Relaxed structures from a DFT study of these cases:
- HfCl4 adsorbed on a full inhibitor layer of 3-hexyne (bound by hexyne → C6H9* + ½ H2; 3.4 per nm²) on bare Co(0001)
- HfCl4 adsorbed on a full inhibitor layer of 3-hexyne (bound by hexyne → C6H9* + ½ H2; 3.4 per nm²), less one molecule per cell, on bare Co(0001)
- the reaction HfCl4 → HfCl3* + Cl* at a full inhibitor layer of 3-hexyne (bound by hexyne → C6H9* + ½ H2; 3.4 per nm²), less one molecule per cell, on bare Co(0001)

They can include metastable forms and reference structures, such as a clean host or a free molecule. Learned potentials proposed many of the starting structures, and made any amorphous part.

A slab (C30Cl4Co112H45Hf, net moment 197.4 μB), relaxed in r2SCAN+rVV10 with the first 56 atoms held:
192
Lattice="13.0347 0 0 -6.5174 11.2884 0 0 0 27.5" pbc="T T F"
Co 3.724 0.537 6
Co 10.242 0.537 6
Co -0.466 1.344 6
Co 6.052 1.344 6
Co 1.862 2.15 6
Co 8.38 2.15 6
Co 4.19 2.957 6
Co 10.707 2.957 6
Co 0 3.763 6
Co 6.517 3.763 6
Co 2.328 4.569 6
Co 8.845 4.569 6
Co -1.862 5.375 6
Co 4.655 5.375 6
Co 0.465 6.182 6
Co 6.983 6.182 6
Co -3.724 6.988 6
Co 2.793 6.988 6
Co -1.397 7.794 6
Co 5.121 7.794 6
Co 0.931 8.601 6
Co 7.448 8.601 6
Co -3.259 9.407 6
Co 3.259 9.407 6
Co -0.931 10.213 6
Co 5.586 10.213 6
Co -5.121 11.02 6
Co 1.397 11.02 6
Co 5.121 0.269 8.001
Co 11.638 0.269 8.001
Co 0.931 1.075 8.001
Co 7.448 1.075 8.001
Co 3.259 1.881 8.001
Co 9.776 1.881 8.001
Co -0.931 2.688 8.001
Co 5.586 2.688 8.001
Co 1.397 3.494 8.001
Co 7.914 3.494 8.001
Co 3.724 4.3 8.001
Co 10.242 4.3 8.001
Co -0.465 5.107 8.001
Co 6.052 5.107 8.001
Co 1.862 5.913 8.001
Co 8.38 5.913 8.001
Co -2.328 6.719 8.001
Co 4.19 6.719 8.001
Co 0 7.526 8.001
Co 6.517 7.526 8.001
Co -4.19 8.332 8.001
Co 2.328 8.332 8.001
Co -1.862 9.138 8.001
Co 4.655 9.138 8.001
Co 0.466 9.945 8.001
Co 6.983 9.945 8.001
Co -3.724 10.751 8.001
Co 2.793 10.751 8.001
Co 3.725 0.555 10.022
Co -0.45 1.345 10.049
Co 8.843 4.569 10.048
Co -1.841 5.374 10.042
Co -3.718 6.988 10.016
Co 2.789 7.006 10.047
Co -1.374 7.805 10.02
Co -3.261 9.418 10.019
Co -0.913 10.224 10.042
Co -5.129 11.031 10.042
Co 10.246 0.545 10.091
Co 6.057 1.361 10.084
Co 8.404 2.147 10.095
Co 1.871 2.157 10.062
Co 10.699 2.937 10.052
Co 4.204 2.97 10.088
Co 0.006 3.797 10.055
Co 6.523 3.757 10.098
Co 2.346 4.566 10.059
Co 4.66 5.35 10.068
Co 0.463 6.2 10.081
Co 6.976 6.186 10.088
Co 5.139 7.798 10.071
Co 0.941 8.639 10.092
Co 7.437 8.584 10.054
Co 3.265 9.411 10.084
Co 5.575 10.207 10.063
Co 1.402 11.03 10.077
Co -0.923 2.691 11.922
Co 10.279 4.292 11.921
Co -2.324 6.738 11.909
Co 4.207 6.724 11.922
Co -4.173 8.342 11.927
Co -1.892 9.125 11.915
Co 7.007 9.935 11.934
Co -3.734 10.741 11.928
Co 5.047 0.235 11.97
Co 11.73 0.26 12.022
Co 0.953 1.07 12.034
Co 3.295 1.846 12.017
Co 1.349 3.481 12.001
Co 7.913 3.57 12.046
Co 1.876 5.894 11.976
Co 8.476 5.935 12.001
Co -0.035 7.601 12.041
Co 2.762 10.713 12.044
Co 7.467 1.144 12.058
Co 9.793 1.909 12.114
Co 5.588 2.647 12.106
Co 3.693 4.32 12.103
Co -0.499 5.117 12.092
Co 6.021 5.083 12.065
Co 6.516 7.561 12.103
Co 2.287 8.266 12.068
Co 4.629 9.18 12.081
Co 0.429 9.978 12.076
C 6.539 0.045 13.441
C 10.269 0.495 13.44
C 1.937 2.152 13.514
C 2.779 3.242 13.487
C 7.55 4.922 13.518
C 0.424 6.232 13.465
C 7.097 6.222 13.452
C 1.451 7.142 13.544
C 5.805 1.218 13.577
C 4.242 10.493 13.559
C 3.3 4.395 14.135
C -0.471 5.355 14.13
C 6.799 7.432 14.13
C 0.246 10.129 14.136
C 9.988 1.675 14.169
H -4.197 8.141 14.242
H -1.046 2.473 14.32
H 2.508 5.086 14.405
H -2.027 6.826 14.402
H -1.821 9.58 14.452
H 1.249 10 14.529
H 9.001 1.725 14.627
H -0.034 4.46 14.569
H 0.552 0.96 14.655
H 8.959 3.894 14.709
H 5.358 3.998 14.706
H 3.184 7.096 14.743
H 5.846 7.458 14.655
C 1.524 1.447 14.797
C 7.929 4.231 14.813
H -2.517 5.199 14.831
C 2.161 7.476 14.846
C 7.879 8.267 14.767
H 7.64 9.335 14.755
H 2.237 0.628 14.948
C 11.098 2.337 14.943
H 7.349 3.308 14.882
C -1.678 5.893 14.858
H 2.28 8.554 14.921
H 4.552 8.856 14.916
C -0.836 9.431 14.911
C 4.56 9.945 14.947
H 4.511 0.477 15.047
C 5.146 1.365 14.956
H 4.463 2.207 14.972
H -0.653 8.36 14.956
C 4.477 4.523 15.064
H 4.747 5.577 15.161
H 5.6 10.221 15.172
H 10.81 3.314 15.328
H 11.408 1.731 15.807
H 8.046 7.972 15.81
H 0.818 3.185 15.9
H -1.448 6.097 15.914
H -0.884 9.805 15.944
H 2.6 10.261 15.864
C 1.496 2.339 16.032
H 6.902 0.708 16.065
H 4.237 4.156 16.073
C 7.796 5.047 16.091
H 1.467 5.849 16.123
H 8.489 5.889 16.088
C 1.558 6.937 16.14
C 3.656 10.416 16.086
C 6.072 1.411 16.17
H 6.788 5.444 16.222
H 10.297 0.186 16.303
H 6.487 2.404 16.338
H 2.487 2.737 16.253
H 0.568 7.351 16.331
H 1.155 1.775 16.902
H 8.032 4.423 16.957
H 2.201 7.207 16.982
H 3.884 9.858 16.996
H 5.515 1.138 17.07
Cl -3.913 10.311 17.437
Cl 6.073 8.047 17.893
Hf 7.261 9.845 18.714
Cl 12.411 0.407 18.755
Cl -5.106 9.366 20.86

A slab (C30Cl4Co112H45Hf, net moment 197.4 μB), relaxed in r2SCAN+rVV10 with the first 56 atoms held:
192
Lattice="13.0347 0 0 -6.5174 11.2884 0 0 0 27.5" pbc="T T F"
Co 3.724 0.537 6
Co 10.242 0.537 6
Co -0.466 1.344 6
Co 6.052 1.344 6
Co 1.862 2.15 6
Co 8.38 2.15 6
Co 4.19 2.957 6
Co 10.707 2.957 6
Co 0 3.763 6
Co 6.517 3.763 6
Co 2.328 4.569 6
Co 8.845 4.569 6
Co -1.862 5.375 6
Co 4.655 5.375 6
Co 0.465 6.182 6
Co 6.983 6.182 6
Co -3.724 6.988 6
Co 2.793 6.988 6
Co -1.397 7.794 6
Co 5.121 7.794 6
Co 0.931 8.601 6
Co 7.448 8.601 6
Co -3.259 9.407 6
Co 3.259 9.407 6
Co -0.931 10.213 6
Co 5.586 10.213 6
Co -5.121 11.02 6
Co 1.397 11.02 6
Co 5.121 0.269 8.001
Co 11.638 0.269 8.001
Co 0.931 1.075 8.001
Co 7.448 1.075 8.001
Co 3.259 1.881 8.001
Co 9.776 1.881 8.001
Co -0.931 2.688 8.001
Co 5.586 2.688 8.001
Co 1.397 3.494 8.001
Co 7.914 3.494 8.001
Co 3.724 4.3 8.001
Co 10.242 4.3 8.001
Co -0.465 5.107 8.001
Co 6.052 5.107 8.001
Co 1.862 5.913 8.001
Co 8.38 5.913 8.001
Co -2.328 6.719 8.001
Co 4.19 6.719 8.001
Co 0 7.526 8.001
Co 6.517 7.526 8.001
Co -4.19 8.332 8.001
Co 2.328 8.332 8.001
Co -1.862 9.138 8.001
Co 4.655 9.138 8.001
Co 0.466 9.945 8.001
Co 6.983 9.945 8.001
Co -3.724 10.751 8.001
Co 2.793 10.751 8.001
Co 3.721 0.552 10.025
Co -0.45 1.346 10.05
Co 8.841 4.571 10.049
Co -1.843 5.375 10.042
Co -3.72 6.987 10.018
Co -1.377 7.803 10.021
Co -3.263 9.417 10.021
Co -0.915 10.22 10.043
Co -5.13 11.03 10.047
Co 10.246 0.544 10.087
Co 6.055 1.359 10.083
Co 8.403 2.147 10.089
Co 1.869 2.155 10.065
Co 10.699 2.938 10.052
Co 4.2 2.965 10.089
Co 0.004 3.797 10.056
Co 6.52 3.754 10.091
Co 2.341 4.566 10.06
Co 4.657 5.348 10.065
Co 0.463 6.2 10.083
Co 6.975 6.185 10.089
Co 2.788 7.004 10.051
Co 5.138 7.795 10.073
Co 0.941 8.638 10.093
Co 7.436 8.584 10.054
Co 3.263 9.408 10.08
Co 5.576 10.206 10.063
Co 1.399 11.029 10.074
Co -0.926 2.691 11.923
Co 10.277 4.293 11.919
Co -2.329 6.739 11.912
Co 4.205 6.722 11.922
Co -4.176 8.341 11.929
Co -1.896 9.124 11.918
Co 7.008 9.931 11.941
Co -3.739 10.736 11.936
Co 5.045 0.232 11.968
Co 11.732 0.258 12.019
Co 0.952 1.07 12.041
Co 3.292 1.843 12.022
Co 1.346 3.481 12.002
Co 7.912 3.566 12.037
Co 1.876 5.894 11.986
Co 8.468 5.937 12.006
Co -0.039 7.603 12.039
Co 2.761 10.711 12.035
Co 7.466 1.14 12.052
Co 9.79 1.906 12.108
Co 5.585 2.644 12.105
Co 3.692 4.318 12.094
Co -0.501 5.119 12.086
Co 6.013 5.076 12.058
Co 6.519 7.559 12.105
Co 2.284 8.264 12.079
Co 4.627 9.176 12.071
Co 0.428 9.98 12.073
C 6.546 0.05 13.443
C 10.28 0.493 13.431
C 1.929 2.16 13.52
C 2.785 3.241 13.48
C 7.549 4.913 13.508
C 0.411 6.242 13.463
C 7.051 6.197 13.454
C 4.238 10.486 13.543
C 5.796 1.213 13.574
C 1.447 7.144 13.557
C 3.316 4.391 14.127
C -0.498 5.372 14.121
C 6.706 7.393 14.138
C 0.252 10.133 14.135
C 9.985 1.667 14.163
H -1.057 2.484 14.299
H 2.529 5.086 14.404
H -2.052 6.851 14.358
H -4.296 8.047 14.482
H -1.814 9.59 14.468
H 1.257 9.987 14.513
H 9.001 1.699 14.627
H -0.073 4.478 14.569
H 5.719 7.404 14.594
H 0.54 0.997 14.691
H 8.965 3.855 14.659
H 5.374 3.977 14.675
C 1.508 1.493 14.823
C 7.942 4.203 14.787
H -2.551 5.227 14.801
C -1.712 5.921 14.829
H 3.16 7.096 14.791
H 7.528 9.293 14.803
C 11.09 2.351 14.927
H 7.352 3.287 14.861
C 2.131 7.465 14.879
C 7.728 8.221 14.871
H 4.47 8.833 14.887
C -0.825 9.436 14.917
C 4.541 9.919 14.925
H 4.505 0.468 15.043
H 2.223 0.682 15.01
C 5.134 1.36 14.952
H 4.443 2.195 14.963
C 4.501 4.505 15.047
H -0.644 8.364 14.951
H 2.235 8.544 14.979
H 5.593 10.136 15.14
H 4.779 5.555 15.155
H 10.795 3.331 15.299
H 11.407 1.757 15.796
H 0.79 3.273 15.847
H 2.62 10.499 15.791
H -1.495 6.138 15.885
H 7.75 7.953 15.944
C 1.464 2.433 16.022
H 8.527 5.864 16.042
H -0.86 9.801 15.953
H 6.891 0.715 16.067
H 4.268 4.129 16.055
C 7.845 5.014 16.069
H 1.448 5.805 16.121
C 1.506 6.895 16.149
C 3.673 10.439 16.072
C 6.06 1.418 16.164
H 2.452 2.843 16.239
H 6.836 5.394 16.233
H 6.475 2.414 16.321
H 0.499 7.278 16.314
H 10.49 0.145 16.398
H 1.114 1.909 16.912
H 8.12 4.396 16.928
H 3.749 9.771 16.933
H 2.114 7.176 17.012
H 5.504 1.157 17.068
Cl 5.206 7.333 17.588
Cl -5.904 10.61 17.669
Hf 6.887 8.529 18.625
Cl -4.144 7.391 18.68
Cl 6.224 8.859 20.8

A slab (C30Co112H45, net moment 197.4 μB), relaxed in r2SCAN+rVV10 with the first 56 atoms held:
187
Lattice="13.0347 0 0 -6.5174 11.2884 0 0 0 25" pbc="T T F"
Co 3.724 0.537 6
Co 10.242 0.537 6
Co -0.466 1.344 6
Co 6.052 1.344 6
Co 1.862 2.15 6
Co 8.38 2.15 6
Co 4.19 2.957 6
Co 10.707 2.957 6
Co 0 3.763 6
Co 6.517 3.763 6
Co 2.328 4.569 6
Co 8.845 4.569 6
Co -1.862 5.375 6
Co 4.655 5.375 6
Co 0.465 6.182 6
Co 6.983 6.182 6
Co -3.724 6.988 6
Co 2.793 6.988 6
Co -1.397 7.794 6
Co 5.121 7.794 6
Co 0.931 8.601 6
Co 7.448 8.601 6
Co -3.259 9.407 6
Co 3.259 9.407 6
Co -0.931 10.213 6
Co 5.586 10.213 6
Co -5.121 11.02 6
Co 1.397 11.02 6
Co 5.121 0.269 8.001
Co 11.638 0.269 8.001
Co 0.931 1.075 8.001
Co 7.448 1.075 8.001
Co 3.259 1.881 8.001
Co 9.776 1.881 8.001
Co -0.931 2.688 8.001
Co 5.586 2.688 8.001
Co 1.397 3.494 8.001
Co 7.914 3.494 8.001
Co 3.724 4.3 8.001
Co 10.242 4.3 8.001
Co -0.465 5.107 8.001
Co 6.052 5.107 8.001
Co 1.862 5.913 8.001
Co 8.38 5.913 8.001
Co -2.328 6.719 8.001
Co 4.19 6.719 8.001
Co 0 7.526 8.001
Co 6.517 7.526 8.001
Co -4.19 8.332 8.001
Co 2.328 8.332 8.001
Co -1.862 9.138 8.001
Co 4.655 9.138 8.001
Co 0.466 9.945 8.001
Co 6.983 9.945 8.001
Co -3.724 10.751 8.001
Co 2.793 10.751 8.001
Co 3.725 0.554 10.025
Co -0.45 1.346 10.048
Co -1.841 5.375 10.042
Co -3.719 6.988 10.017
Co 2.789 7.005 10.049
Co -1.375 7.805 10.02
Co -3.261 9.418 10.019
Co -0.913 10.223 10.043
Co -5.128 11.03 10.042
Co 10.246 0.546 10.09
Co 6.056 1.361 10.085
Co 1.871 2.157 10.063
Co 8.405 2.15 10.092
Co 10.699 2.938 10.051
Co 4.202 2.969 10.091
Co 0.006 3.797 10.055
Co 6.522 3.756 10.097
Co 2.344 4.567 10.063
Co 8.842 4.572 10.051
Co 4.659 5.348 10.068
Co 0.463 6.2 10.082
Co 6.976 6.185 10.09
Co 5.139 7.796 10.071
Co 0.941 8.639 10.092
Co 7.436 8.584 10.052
Co 3.263 9.411 10.081
Co 5.575 10.208 10.061
Co 1.401 11.032 10.075
Co -0.926 2.691 11.92
Co 10.278 4.293 11.92
Co -2.326 6.74 11.911
Co 4.205 6.722 11.922
Co -4.174 8.343 11.926
Co -1.893 9.126 11.917
Co 7.008 9.933 11.935
Co -3.735 10.738 11.931
Co 5.048 0.233 11.973
Co 11.729 0.259 12.019
Co 0.951 1.069 12.032
Co 3.294 1.844 12.02
Co 1.346 3.478 12.003
Co 7.913 3.574 12.047
Co 1.876 5.894 11.983
Co 8.473 5.94 12.007
Co -0.037 7.603 12.039
Co 2.763 10.714 12.039
Co 7.468 1.148 12.054
Co 9.791 1.909 12.113
Co 5.586 2.647 12.107
Co 3.689 4.317 12.107
Co -0.5 5.117 12.089
Co 6.018 5.082 12.064
Co 6.517 7.562 12.105
Co 2.286 8.264 12.074
Co 4.628 9.178 12.068
Co 0.434 9.98 12.073
C 6.553 0.049 13.439
C 10.274 0.493 13.442
C 1.934 2.14 13.516
C 2.77 3.234 13.491
C 7.549 4.925 13.52
C 0.418 6.234 13.463
C 7.073 6.218 13.457
C 4.244 10.491 13.547
C 5.812 1.217 13.576
C 1.442 7.148 13.554
C 3.287 4.389 14.139
C -0.484 5.361 14.126
C 6.748 7.418 14.139
C 0.287 10.14 14.135
C 9.985 1.673 14.168
H -1.042 2.452 14.312
H 2.494 5.08 14.404
H -2.027 6.846 14.383
H -4.245 8.051 14.434
H -1.765 9.564 14.471
H 1.297 10.029 14.515
H 0.552 0.929 14.641
H 9.001 1.718 14.631
H -0.053 4.466 14.571
H 5.772 7.432 14.619
H 8.948 3.89 14.716
H 5.344 3.995 14.71
H 7.609 9.328 14.714
C 1.518 1.423 14.793
C 7.92 4.235 14.817
H -2.538 5.225 14.808
C -1.692 5.91 14.843
H 3.164 7.114 14.768
C 7.791 8.257 14.838
H 2.236 0.608 14.942
C 11.093 2.353 14.929
H 7.333 3.317 14.886
C 2.133 7.471 14.871
H 4.502 8.825 14.865
C -0.775 9.424 14.92
C 4.576 9.91 14.917
H 4.528 0.473 15.05
C 5.159 1.363 14.958
H 4.472 2.201 14.978
H -0.58 8.355 14.955
H 2.226 8.55 14.976
C 4.462 4.518 15.069
H 5.634 10.122 15.106
H 4.73 5.572 15.167
H 10.813 3.348 15.27
H 11.384 1.78 15.82
H 0.774 3.134 15.915
H -1.472 6.113 15.901
H 7.81 8.045 15.915
H 2.674 10.337 15.908
C 1.47 2.301 16.038
H -0.815 9.791 15.955
H 6.923 0.711 16.058
H 4.223 4.148 16.078
C 7.791 5.056 16.092
H 1.471 5.798 16.107
H 8.48 5.901 16.081
C 1.533 6.888 16.147
C 3.746 10.405 16.1
C 6.091 1.411 16.167
H 6.782 5.448 16.228
H 6.504 2.405 16.334
H 2.452 2.719 16.264
H 0.531 7.271 16.34
H 10.475 0.153 16.351
H 1.143 1.717 16.901
H 8.036 4.436 16.958
H 2.162 7.156 16.999
H 3.965 9.797 16.981
H 5.54 1.136 17.071

A slab (C30Cl4Co112H45Hf, net moment 197.4 μB), relaxed in r2SCAN+rVV10 with the first 56 atoms held:
192
Lattice="13.0347 0 0 -6.5174 11.2884 0 0 0 27.5" pbc="T T F"
Co 3.724 0.537 6
Co 10.242 0.537 6
Co -0.466 1.344 6
Co 6.052 1.344 6
Co 1.862 2.15 6
Co 8.38 2.15 6
Co 4.19 2.957 6
Co 10.707 2.957 6
Co 0 3.763 6
Co 6.517 3.763 6
Co 2.328 4.569 6
Co 8.845 4.569 6
Co -1.862 5.375 6
Co 4.655 5.375 6
Co 0.465 6.182 6
Co 6.983 6.182 6
Co -3.724 6.988 6
Co 2.793 6.988 6
Co -1.397 7.794 6
Co 5.121 7.794 6
Co 0.931 8.601 6
Co 7.448 8.601 6
Co -3.259 9.407 6
Co 3.259 9.407 6
Co -0.931 10.213 6
Co 5.586 10.213 6
Co -5.121 11.02 6
Co 1.397 11.02 6
Co 5.121 0.269 8.001
Co 11.638 0.269 8.001
Co 0.931 1.075 8.001
Co 7.448 1.075 8.001
Co 3.259 1.881 8.001
Co 9.776 1.881 8.001
Co -0.931 2.688 8.001
Co 5.586 2.688 8.001
Co 1.397 3.494 8.001
Co 7.914 3.494 8.001
Co 3.724 4.3 8.001
Co 10.242 4.3 8.001
Co -0.465 5.107 8.001
Co 6.052 5.107 8.001
Co 1.862 5.913 8.001
Co 8.38 5.913 8.001
Co -2.328 6.719 8.001
Co 4.19 6.719 8.001
Co 0 7.526 8.001
Co 6.517 7.526 8.001
Co -4.19 8.332 8.001
Co 2.328 8.332 8.001
Co -1.862 9.138 8.001
Co 4.655 9.138 8.001
Co 0.466 9.945 8.001
Co 6.983 9.945 8.001
Co -3.724 10.751 8.001
Co 2.793 10.751 8.001
Co 3.724 0.553 10.024
Co -0.45 1.346 10.049
Co -1.841 5.376 10.041
Co -3.719 6.989 10.018
Co -1.375 7.805 10.021
Co -3.261 9.418 10.021
Co -0.915 10.223 10.039
Co -5.128 11.03 10.044
Co 10.248 0.547 10.09
Co 6.056 1.36 10.082
Co 1.872 2.156 10.063
Co 8.406 2.152 10.092
Co 10.7 2.941 10.051
Co 4.202 2.968 10.091
Co 0.006 3.797 10.055
Co 6.523 3.756 10.096
Co 2.345 4.566 10.061
Co 8.842 4.575 10.051
Co 4.658 5.348 10.068
Co 0.464 6.2 10.082
Co 6.976 6.186 10.089
Co 2.789 7.005 10.051
Co 5.138 7.798 10.073
Co 0.942 8.637 10.089
Co 7.437 8.585 10.053
Co 3.264 9.411 10.083
Co 5.575 10.208 10.064
Co 1.402 11.033 10.069
Co -0.925 2.692 11.921
Co 10.277 4.296 11.919
Co -2.326 6.741 11.911
Co 4.205 6.722 11.923
Co -4.173 8.343 11.929
Co -1.893 9.125 11.919
Co 7.008 9.933 11.939
Co -3.735 10.737 11.933
Co 5.049 0.232 11.971
Co 11.729 0.26 12.024
Co 0.951 1.067 12.034
Co 7.468 1.149 12.049
Co 3.295 1.842 12.02
Co 1.348 3.476 12.001
Co 7.912 3.576 12.048
Co 1.876 5.891 11.982
Co 8.47 5.944 12.011
Co -0.036 7.6 12.041
Co 2.761 10.717 12.036
Co 9.793 1.914 12.112
Co 5.587 2.646 12.106
Co 3.689 4.316 12.107
Co -0.5 5.115 12.088
Co 6.018 5.081 12.059
Co 6.515 7.563 12.103
Co 2.285 8.262 12.076
Co 4.626 9.181 12.079
Co 0.433 9.978 12.055
C 6.559 0.046 13.428
C 10.266 0.5 13.436
C 1.931 2.141 13.514
C 2.776 3.229 13.49
C 7.544 4.929 13.52
C 0.413 6.231 13.463
C 7.063 6.22 13.456
C 5.818 1.212 13.573
C 1.448 7.134 13.556
C 4.231 10.495 13.552
C 3.287 4.384 14.142
C -0.486 5.355 14.126
C 6.708 7.415 14.136
C 0.297 10.127 14.107
C 9.981 1.676 14.17
H -1.06 2.497 14.326
H 2.49 5.07 14.41
H -2.038 6.833 14.387
H -4.301 8.093 14.474
H -1.751 9.564 14.496
H 1.313 10.005 14.463
H 8.993 1.723 14.626
H -0.05 4.464 14.572
H 5.724 7.408 14.602
H 0.534 0.959 14.65
H 8.945 3.885 14.707
H 5.345 3.996 14.715
C 1.511 1.434 14.795
C 7.921 4.239 14.816
H -2.544 5.202 14.79
C -1.703 5.892 14.839
H 3.169 7.11 14.776
H 7.515 9.337 14.751
H 2.214 0.605 14.941
H 7.327 3.326 14.895
C 2.132 7.451 14.877
H -0.561 8.341 14.935
C 7.721 8.268 14.859
H 4.502 8.849 14.897
C -0.748 9.412 14.912
C 4.525 9.936 14.94
H 4.534 0.471 15.047
C 5.17 1.358 14.957
H 4.488 2.199 14.981
C 11.09 2.336 14.951
H 2.209 8.53 14.994
C 4.462 4.517 15.072
H 4.727 5.571 15.169
H 5.562 10.198 15.183
H 10.792 3.299 15.361
H 11.414 1.711 15.796
H 2.557 10.381 15.786
H 0.822 3.171 15.911
H -1.493 6.084 15.901
H 7.727 8.03 15.933
H -0.749 9.773 15.949
H 6.944 0.704 16.041
C 1.491 2.317 16.036
H 4.222 4.149 16.081
C 7.811 5.069 16.086
H 1.483 5.762 16.103
H 8.504 5.912 16.06
C 1.532 6.851 16.147
C 3.609 10.41 16.07
C 6.107 1.396 16.163
H 6.806 5.467 16.235
H 6.514 2.391 16.341
H 2.486 2.703 16.264
H 0.524 7.221 16.335
H 10.34 0.144 16.376
H 1.141 1.746 16.899
H 3.735 9.768 16.945
H 8.066 4.457 16.955
H 2.152 7.124 17.005
H 5.562 1.106 17.065
Cl -3.254 10.213 17.236
Cl 6.217 10.687 18.282
Hf -4.837 9.64 18.801
Cl 7.9 7.358 18.876
Cl -4.127 10.374 20.862

A slab (C24Cl4Co112H36Hf, net moment 197.8 μB), relaxed in r2SCAN+rVV10 with the first 56 atoms held:
177
Lattice="13.0347 0 0 -6.5174 11.2884 0 0 0 27.5" pbc="T T F"
Co 3.724 0.537 6
Co 10.242 0.537 6
Co -0.466 1.344 6
Co 6.052 1.344 6
Co 1.862 2.15 6
Co 8.38 2.15 6
Co 4.19 2.957 6
Co 10.707 2.957 6
Co 0 3.763 6
Co 6.517 3.763 6
Co 2.328 4.569 6
Co 8.845 4.569 6
Co -1.862 5.375 6
Co 4.655 5.375 6
Co 0.465 6.182 6
Co 6.983 6.182 6
Co -3.724 6.988 6
Co 2.793 6.988 6
Co -1.397 7.794 6
Co 5.121 7.794 6
Co 0.931 8.601 6
Co 7.448 8.601 6
Co -3.259 9.407 6
Co 3.259 9.407 6
Co -0.931 10.213 6
Co 5.586 10.213 6
Co -5.121 11.02 6
Co 1.397 11.02 6
Co 5.121 0.269 8.001
Co 11.638 0.269 8.001
Co 0.931 1.075 8.001
Co 7.448 1.075 8.001
Co 3.259 1.881 8.001
Co 9.776 1.881 8.001
Co -0.931 2.688 8.001
Co 5.586 2.688 8.001
Co 1.397 3.494 8.001
Co 7.914 3.494 8.001
Co 3.724 4.3 8.001
Co 10.242 4.3 8.001
Co -0.465 5.107 8.001
Co 6.052 5.107 8.001
Co 1.862 5.913 8.001
Co 8.38 5.913 8.001
Co -2.328 6.719 8.001
Co 4.19 6.719 8.001
Co 0 7.526 8.001
Co 6.517 7.526 8.001
Co -4.19 8.332 8.001
Co 2.328 8.332 8.001
Co -1.862 9.138 8.001
Co 4.655 9.138 8.001
Co 0.466 9.945 8.001
Co 6.983 9.945 8.001
Co -3.724 10.751 8.001
Co 2.793 10.751 8.001
Co 3.727 0.547 10.045
Co -0.455 1.342 10.048
Co 6.056 1.353 10.034
Co -3.726 6.984 10.029
Co -1.388 7.807 10.025
Co -3.262 9.414 10.034
Co -0.93 10.222 10.033
Co -5.117 11.027 10.048
Co 1.412 11.026 10.039
Co 10.239 0.546 10.096
Co 1.867 2.156 10.066
Co 8.401 2.166 10.079
Co 10.695 2.939 10.06
Co 4.181 2.969 10.074
Co -0.001 3.791 10.056
Co 6.528 3.774 10.076
Co 2.339 4.581 10.083
Co 8.841 4.576 10.067
Co -1.839 5.377 10.052
Co 4.656 5.352 10.075
Co 0.47 6.186 10.094
Co 6.975 6.187 10.108
Co 2.795 7.005 10.061
Co 5.139 7.796 10.076
Co 0.943 8.608 10.069
Co 7.436 8.584 10.058
Co 3.263 9.412 10.091
Co 5.576 10.212 10.062
Co 7.45 1.101 11.942
Co -0.932 2.684 11.926
Co 5.604 2.653 11.948
Co 10.276 4.301 11.934
Co -2.334 6.749 11.922
Co 4.203 6.725 11.937
Co -4.17 8.346 11.938
Co -1.871 9.157 11.949
Co 7.011 9.935 11.937
Co 5.134 0.261 11.958
Co 11.711 0.258 12.025
Co 0.944 1.064 12.025
Co 3.32 1.819 12.032
Co 1.341 3.495 12.007
Co 1.894 5.915 12.04
Co 8.465 5.929 12.039
Co -0.058 7.614 12.019
Co 0.448 9.983 11.951
Co -3.716 10.74 11.958
Co 9.769 1.908 12.115
Co 7.9 3.555 12.076
Co 3.724 4.283 12.112
Co -0.499 5.121 12.104
Co 6.011 5.078 12.085
Co 6.515 7.558 12.112
Co 2.28 8.291 12.085
Co 4.624 9.18 12.061
Co 2.72 10.717 12.064
C 10.247 0.501 13.449
C 0.493 6.195 13.448
C 1.888 2.102 13.477
C 2.7 3.222 13.452
C 7.039 6.19 13.48
C 1.28 7.332 13.534
C 4.2 10.49 13.535
C 7.522 4.898 13.561
C 9.952 1.687 14.162
C 3.449 4.161 14.188
C -0.426 5.385 14.159
C 6.687 7.388 14.152
H -1.049 2.365 14.34
H 2.91 5.054 14.49
H -1.762 7.03 14.524
H -4.314 8.019 14.497
H 8.968 1.731 14.623
H -0.037 4.458 14.579
H 5.697 7.393 14.604
H 0.567 0.861 14.657
H 5.109 2.898 14.713
H 2.019 8.944 14.743
H 7.542 9.31 14.707
H -3.697 11.069 14.69
C 1.467 1.47 14.795
H 8.894 3.852 14.782
H 4.234 8.779 14.81
C 11.044 2.42 14.895
C 7.883 4.241 14.886
H -2.468 5.466 14.912
C -1.54 6.04 14.938
C 1.509 7.991 14.885
C 7.711 8.241 14.862
C 4.479 9.84 14.883
H 7.25 3.359 15.026
H 10.807 3.472 15.038
C 4.567 3.764 15.105
H 5.559 9.879 15.05
H 5.274 4.583 15.229
Cl 6.527 0.325 15.259
H 0.512 8.235 15.281
C 2.57 0.594 15.379
H 3.477 1.182 15.543
H 1.209 2.271 15.5
H 3.264 6.891 15.533
H 11.224 1.99 15.89
C 2.259 7.13 15.892
H 7.694 8.059 15.945
H 2.69 10.57 15.888
H 8.555 5.942 16.05
H -1.258 6.168 15.992
H 4.18 3.504 16.1
C 7.83 5.131 16.122
H 1.734 6.189 16.071
C 3.756 10.443 16.083
H 10.676 0.13 16.35
H 2.249 0.159 16.329
H 6.846 5.578 16.271
H 2.356 7.652 16.845
Cl -2.326 9.03 16.755
H 8.071 4.541 17.009
H 3.866 9.789 16.95
Hf -0.835 10.727 17.207
Cl 0.909 9.851 18.43
Cl 4.7 1.101 18.468
